Relaxed structures from a DFT study of the reaction Si-H* + Mo(NtBu)2(NMe2)2 → Si-Mo(NtBu)2(NMe2)* + HNMe2 (ligand exchange on a hydrogen-ended surface) on Si(100)-(2×1), with one H on each dimer atom

They can include metastable forms and reference structures, such as a clean host or a free molecule. Learned potentials proposed many of the starting structures, and made any amorphous part.

A slab (C12H54MoN4Si56), relaxed in r2SCAN+rVV10 with the first 32 atoms held:
127
Lattice="10.8715 0 0 0 10.8715 0 0 0 32.5" pbc="T T F"
H 0.806 0.806 6.005
H 6.239 0.804 6
H 1.912 1.912 6.005
H 7.35 1.914 6
H 3.524 3.524 6.005
H 8.957 3.522 6
H 4.63 4.63 6.005
H 10.068 4.632 6
H 0.804 6.239 6
H 6.242 6.242 6.005
H 7.348 7.348 6.005
H 1.914 7.35 6
H 3.522 8.957 6
H 8.959 8.959 6.005
H 4.632 10.068 6
H 10.066 10.066 6.005
Si 0 0 6.928
Si 5.436 0 6.928
Si 2.718 2.718 6.928
Si 8.154 2.718 6.928
Si 0 5.436 6.928
Si 5.436 5.436 6.928
Si 2.718 8.154 6.928
Si 8.154 8.154 6.928
Si 4.077 1.359 8.287
Si 9.513 1.359 8.287
Si 1.359 4.077 8.287
Si 6.795 4.077 8.287
Si 4.077 6.795 8.287
Si 9.513 6.795 8.287
Si 1.359 9.513 8.287
Si 6.795 9.513 8.287
Si 8.132 0.025 9.644
Si 5.464 2.691 9.64
Si 10.846 2.741 9.645
Si 8.177 5.412 9.645
Si 2.695 5.459 9.642
Si 0.019 8.134 9.643
Si 5.413 8.175 9.644
Si 2.74 10.849 9.644
Si 1.354 1.357 10.919
Si 4.081 4.073 10.906
Si 6.796 6.795 10.92
Si 9.512 9.519 10.923
Si 6.803 1.363 11.087
Si 9.509 4.074 11.089
Si 1.352 6.793 11.078
Si 4.079 9.514 11.082
Si 10.869 0.004 12.247
Si 2.72 2.721 12.219
Si 5.442 5.421 12.227
Si 8.148 8.163 12.236
Si 5.443 0.003 12.479
Si 8.159 2.717 12.505
Si 10.867 5.435 12.484
Si 2.71 8.153 12.471
Si 4.005 1.439 13.704
Si 1.438 3.998 13.714
Si 6.719 4.154 13.746
Si 4.141 6.707 13.689
Si 9.431 6.877 13.721
Si 6.869 9.447 13.737
Si 1.286 9.583 13.728
Si 9.594 1.282 13.757
Si 2.236 0.498 14.932
Si 0.54 2.205 14.947
Si 4.913 3.224 14.941
Si 3.22 4.934 14.933
Si 7.627 5.975 14.938
Si 5.905 7.65 14.912
Si 10.367 8.654 14.949
Si 8.664 10.359 14.972
H 2.649 0.125 16.317
H 0.227 2.602 16.348
H 5.255 2.825 16.337
H 2.843 5.322 16.326
H 8.001 5.665 16.347
H 5.458 7.982 16.292
H 10.75 8.258 16.337
H 8.305 10.722 16.376
H 7.553 2.52 16.929
H 5.905 10.421 16.905
H 8.826 3.754 17.039
H 9.162 2.077 17.515
C 8.408 2.865 17.516
H 7.513 8.527 17.532
H 10.757 10.668 17.72
C 5.634 10.467 17.973
H 4.742 9.835 18.104
H 5.368 0.624 18.213
H 5.982 3.82 18.426
H 1.498 10.812 18.447
H 7.168 5.134 18.533
C 7.1 8.642 18.548
C 0.436 0.149 18.597
H 6.232 7.97 18.622
H 0.302 1.229 18.675
N 6.721 10.013 18.812
H 10.471 8.423 18.864
C 7.982 3.165 18.957
C 6.844 4.191 18.983
H 9.545 4.627 19.326
H 7.854 8.305 19.258
N 7.51 1.936 19.545
H 1.199 8.576 19.613
H 9.986 2.958 19.749
C 0.138 8.806 19.733
C 9.178 3.692 19.757
C 10.797 10.32 19.86
H 6.533 4.386 20.011
N 9.391 10.567 20.024
Mo 7.737 0.273 20.069
H 10.64 8.295 20.623
H 8.889 3.872 20.794
H 1.739 10.668 21
C 0.667 10.855 21.09
H 0.505 1.058 21.19
H 5.843 1.816 21.822
N 7.08 0.128 21.917
H 0.3 10.367 21.995
H 8.258 9.325 22.367
C 6.123 1.031 22.522
H 5.212 0.497 22.827
C 7.514 9.969 22.835
H 6.67 9.342 23.156
H 6.544 1.501 23.424
H 7.96 10.409 23.74

A slab (C12H54MoN4Si56), relaxed in r2SCAN+rVV10 with the first 32 atoms held:
127
Lattice="10.8715 0 0 0 10.8715 0 0 0 32.5" pbc="T T F"
H 0.806 0.806 6.005
H 6.239 0.804 6
H 1.912 1.912 6.005
H 7.35 1.914 6
H 3.524 3.524 6.005
H 8.957 3.522 6
H 4.63 4.63 6.005
H 10.068 4.632 6
H 0.804 6.239 6
H 6.242 6.242 6.005
H 7.348 7.348 6.005
H 1.914 7.35 6
H 3.522 8.957 6
H 8.959 8.959 6.005
H 4.632 10.068 6
H 10.066 10.066 6.005
Si 0 0 6.928
Si 5.436 0 6.928
Si 2.718 2.718 6.928
Si 8.154 2.718 6.928
Si 0 5.436 6.928
Si 5.436 5.436 6.928
Si 2.718 8.154 6.928
Si 8.154 8.154 6.928
Si 4.077 1.359 8.287
Si 9.513 1.359 8.287
Si 1.359 4.077 8.287
Si 6.795 4.077 8.287
Si 4.077 6.795 8.287
Si 9.513 6.795 8.287
Si 1.359 9.513 8.287
Si 6.795 9.513 8.287
Si 8.131 0.025 9.643
Si 5.462 2.692 9.641
Si 10.848 2.74 9.643
Si 8.177 5.413 9.645
Si 2.695 5.459 9.642
Si 0.02 8.132 9.643
Si 5.412 8.176 9.643
Si 2.742 10.848 9.644
Si 1.358 1.358 10.917
Si 4.078 4.073 10.911
Si 6.794 6.796 10.919
Si 9.512 9.517 10.919
Si 6.799 1.361 11.087
Si 9.512 4.074 11.086
Si 1.354 6.793 11.08
Si 4.08 9.513 11.085
Si 0.003 0 12.238
Si 2.718 2.719 12.228
Si 5.439 5.425 12.226
Si 8.145 8.165 12.234
Si 5.441 0.001 12.485
Si 8.158 2.716 12.494
Si 10.869 5.434 12.485
Si 2.713 8.152 12.476
Si 9.595 1.279 13.737
Si 4.002 1.435 13.715
Si 1.437 3.999 13.725
Si 6.721 4.153 13.734
Si 4.145 6.708 13.7
Si 9.43 6.877 13.712
Si 6.872 9.448 13.743
Si 1.286 9.584 13.728
Si 2.224 0.501 14.942
Si 0.523 2.204 14.946
Si 4.926 3.22 14.94
Si 3.227 4.929 14.942
Si 7.632 5.967 14.932
Si 5.915 7.647 14.922
Si 10.366 8.651 14.941
Si 8.671 10.366 14.969
H 2.619 0.132 16.335
H 0.172 2.582 16.345
H 5.294 2.82 16.33
H 2.853 5.315 16.335
H 8.005 5.641 16.335
H 5.486 7.98 16.31
H 10.753 8.229 16.318
H 8.328 10.766 16.367
H 5.95 10.53 16.812
H 8.1 2.974 17.106
H 7.554 8.707 17.517
H 9.179 4.279 17.638
H 10.762 0.028 17.79
C 8.713 3.337 17.936
C 5.695 10.653 17.878
H 5.428 0.823 18.049
H 9.496 2.602 18.126
H 6.041 4.023 18.133
H 4.809 10.028 18.068
H 10.525 9.265 18.423
H 1.274 9.988 18.43
C 7.189 8.885 18.543
H 7.013 5.425 18.613
C 0.209 10.194 18.561
H 6.341 8.205 18.706
N 6.798 10.265 18.73
C 6.67 4.435 18.924
C 7.863 3.514 19.198
H 7.986 8.612 19.236
H 0.406 1.932 19.364
N 7.37 2.22 19.604
H 6.063 4.545 19.825
C 10.806 10.771 19.954
N 9.39 0.11 20.081
Mo 7.694 0.548 20.056
H 1.77 1.048 20.065
C 0.693 1.217 20.136
H 9.081 5.094 20.054
C 8.72 4.099 20.326
H 9.578 3.453 20.52
H 10.706 8.824 20.908
H 1.443 9.571 20.957
C 0.371 9.767 21.03
H 0.471 1.651 21.112
H 8.133 4.178 21.243
H 5.55 1.804 21.721
N 6.973 0.274 21.865
H 0.155 10.162 22.024
C 5.881 1.043 22.425
H 8.324 9.622 22.363
H 5.024 0.398 22.667
C 7.481 10.16 22.795
H 6.706 9.428 23.063
H 6.191 1.54 23.357
H 7.817 10.637 23.728

A slab (C12H54MoN4Si56), relaxed in r2SCAN+rVV10 with the first 32 atoms held:
127
Lattice="10.8715 0 0 0 10.8715 0 0 0 32.5" pbc="T T F"
H 0.806 0.806 6.005
H 6.239 0.804 6
H 1.912 1.912 6.005
H 7.35 1.914 6
H 3.524 3.524 6.005
H 8.957 3.522 6
H 4.63 4.63 6.005
H 10.068 4.632 6
H 0.804 6.239 6
H 6.242 6.242 6.005
H 7.348 7.348 6.005
H 1.914 7.35 6
H 3.522 8.957 6
H 8.959 8.959 6.005
H 4.632 10.068 6
H 10.066 10.066 6.005
Si 0 0 6.928
Si 5.436 0 6.928
Si 2.718 2.718 6.928
Si 8.154 2.718 6.928
Si 0 5.436 6.928
Si 5.436 5.436 6.928
Si 2.718 8.154 6.928
Si 8.154 8.154 6.928
Si 4.077 1.359 8.287
Si 9.513 1.359 8.287
Si 1.359 4.077 8.287
Si 6.795 4.077 8.287
Si 4.077 6.795 8.287
Si 9.513 6.795 8.287
Si 1.359 9.513 8.287
Si 6.795 9.513 8.287
Si 8.132 0.021 9.645
Si 5.46 2.693 9.644
Si 10.847 2.741 9.642
Si 8.176 5.412 9.643
Si 2.693 5.46 9.641
Si 0.022 8.131 9.644
Si 5.414 8.178 9.643
Si 2.743 10.849 9.643
Si 1.357 1.358 10.915
Si 4.075 4.077 10.912
Si 6.796 6.798 10.917
Si 9.512 9.511 10.923
Si 6.796 1.355 11.087
Si 9.508 4.071 11.083
Si 1.359 6.796 11.083
Si 4.084 9.518 11.084
Si 0.001 0.001 12.235
Si 2.716 2.718 12.226
Si 5.433 5.438 12.224
Si 8.152 8.153 12.241
Si 8.153 2.709 12.49
Si 10.865 5.432 12.476
Si 2.722 8.16 12.477
Si 5.443 10.87 12.497
Si 9.587 1.27 13.737
Si 3.999 1.441 13.723
Si 1.427 4 13.712
Si 6.711 4.151 13.714
Si 4.155 6.727 13.715
Si 9.437 6.862 13.725
Si 6.882 9.435 13.749
Si 1.291 9.591 13.722
Si 2.216 0.511 14.945
Si 0.506 2.212 14.94
Si 4.903 3.252 14.925
Si 3.205 4.947 14.923
Si 7.645 5.927 14.938
Si 10.386 8.643 14.938
Si 5.944 7.638 14.95
Si 8.686 10.344 14.971
H 2.618 0.139 16.334
H 0.119 2.606 16.327
H 5.241 2.923 16.335
H 2.833 5.32 16.322
H 8.017 5.505 16.319
H 5.556 8.008 16.345
H 10.791 8.252 16.32
H 8.357 10.691 16.387
H 7.77 2.209 16.627
H 6.066 0.512 16.664
H 8.009 7.896 17.622
C 7.704 2.296 17.725
C 6.012 0.578 17.764
H 0.379 10.581 17.791
H 7.004 3.117 17.937
H 5.18 1.257 18.002
H 8.687 2.571 18.107
H 5.774 10.46 18.156
N 7.265 1.05 18.312
H 8.684 6.462 18.42
H 9.572 7.998 18.441
H 0.687 2.151 18.471
C 8.581 7.547 18.486
H 1.853 10.191 18.699
C 0.768 10.295 18.772
H 5.883 7.67 18.969
H 0.34 9.328 19.042
H 2.119 1.737 19.429
C 1.03 1.823 19.454
C 0.392 0.477 19.817
N 9.832 0.641 19.839
H 6.534 6.236 19.781
C 6.471 7.326 19.821
C 7.873 7.945 19.783
N 7.743 9.377 19.825
Mo 8.126 0.217 19.88
H 0.756 2.584 20.187
H 5.952 7.611 20.738
H 8.781 6.389 20.996
C 8.69 7.478 20.992
H 9.69 7.913 20.959
C 0.864 0.033 21.206
H 1.949 10.779 21.218
H 0.396 9.957 21.478
N 7.398 0.913 21.568
H 5.877 10.349 21.703
H 8.828 2.43 21.778
H 8.208 7.793 21.919
H 0.591 0.778 21.955
C 6.252 0.343 22.248
H 5.438 1.075 22.336
C 7.95 2.041 22.29
H 7.213 2.851 22.382
H 6.52 0.026 23.266
H 8.242 1.747 23.309

A slab (C12H54MoN4Si56), relaxed in r2SCAN+rVV10 with the first 32 atoms held:
127
Lattice="10.8715 0 0 0 10.8715 0 0 0 32.5" pbc="T T F"
H 0.806 0.806 6.006
H 6.239 0.804 6
H 1.912 1.912 6.006
H 7.35 1.914 6
H 3.524 3.524 6.006
H 8.957 3.522 6
H 4.63 4.63 6.006
H 10.068 4.632 6
H 0.804 6.239 6
H 6.242 6.242 6.006
H 7.348 7.348 6.006
H 1.914 7.35 6
H 3.522 8.957 6
H 8.959 8.959 6.006
H 4.632 10.068 6
H 10.066 10.066 6.006
Si 0 0 6.928
Si 5.436 0 6.928
Si 2.718 2.718 6.928
Si 8.154 2.718 6.928
Si 0 5.436 6.928
Si 5.436 5.436 6.928
Si 2.718 8.154 6.928
Si 8.154 8.154 6.928
Si 4.077 1.359 8.287
Si 9.513 1.359 8.287
Si 1.359 4.077 8.287
Si 6.795 4.077 8.287
Si 4.077 6.795 8.287
Si 9.513 6.795 8.287
Si 1.359 9.513 8.287
Si 6.795 9.513 8.287
Si 8.13 0.025 9.643
Si 5.463 2.691 9.641
Si 10.848 2.741 9.645
Si 8.177 5.413 9.644
Si 2.696 5.458 9.643
Si 0.021 8.134 9.643
Si 5.413 8.177 9.645
Si 2.741 10.848 9.644
Si 1.358 1.358 10.919
Si 4.082 4.072 10.91
Si 6.796 6.796 10.919
Si 9.51 9.516 10.919
Si 6.796 1.358 11.088
Si 9.512 4.077 11.086
Si 1.357 6.797 11.078
Si 4.077 9.514 11.086
Si 10.866 0.003 12.237
Si 2.726 2.714 12.226
Si 5.44 5.428 12.226
Si 8.15 8.16 12.237
Si 8.155 2.716 12.491
Si 0 5.441 12.481
Si 2.713 8.153 12.481
Si 5.438 10.87 12.49
Si 9.588 1.285 13.739
Si 4.003 1.434 13.728
Si 1.444 4.005 13.706
Si 6.72 4.151 13.729
Si 4.15 6.71 13.706
Si 9.438 6.878 13.724
Si 6.869 9.438 13.739
Si 1.276 9.587 13.725
Si 2.205 0.508 14.935
Si 0.524 2.222 14.929
Si 4.929 3.224 14.945
Si 3.225 4.929 14.938
Si 7.646 5.95 14.935
Si 5.932 7.631 14.929
Si 10.359 8.666 14.954
Si 8.655 10.371 14.965
H 2.541 0.134 16.339
H 0.208 2.628 16.326
H 5.31 2.842 16.336
H 2.836 5.318 16.326
H 8.021 5.617 16.339
H 5.525 7.947 16.326
H 10.742 8.28 16.346
H 8.268 10.758 16.357
H 8.551 2.577 16.471
H 5.561 10.474 16.466
H 4.638 0.756 17.447
H 7.405 3.521 17.441
C 8.375 3.03 17.462
C 5.127 10.655 17.465
H 9.155 3.792 17.607
H 4.366 9.878 17.628
H 10.082 0.921 17.858
H 3.353 3.026 17.875
H 5.166 4.801 17.852
H 7.232 8.929 17.863
N 8.418 2.049 18.52
N 6.128 10.616 18.506
C 9.741 1.5 18.73
C 6.659 9.288 18.731
H 10.475 2.304 18.89
C 5.053 4.916 18.932
H 5.846 8.568 18.904
C 3.255 3.157 18.955
H 2.484 3.909 19.142
H 4.321 5.706 19.119
N 5.577 2.588 19.274
H 6.015 5.221 19.349
Mo 6.815 1.346 19.415
H 2.933 2.208 19.389
H 9.746 0.842 19.598
C 4.593 3.595 19.566
H 7.32 9.287 19.598
N 7.315 0.853 21.027
C 4.444 3.766 21.08
H 3.704 4.536 21.31
H 4.125 2.827 21.534
H 5.4 4.056 21.52
H 9.435 10.766 22.32
H 8.129 9.572 22.371
C 7.451 0.759 22.455
H 8.902 2.366 22.541
H 5.724 10.338 22.662
H 7.227 2.888 22.772
C 8.47 10.528 22.77
H 5.367 1.19 22.85
C 7.948 2.102 23
C 6.093 0.408 23.073
H 8.605 10.427 23.849
H 8.083 2.052 24.084
H 6.18 0.306 24.157
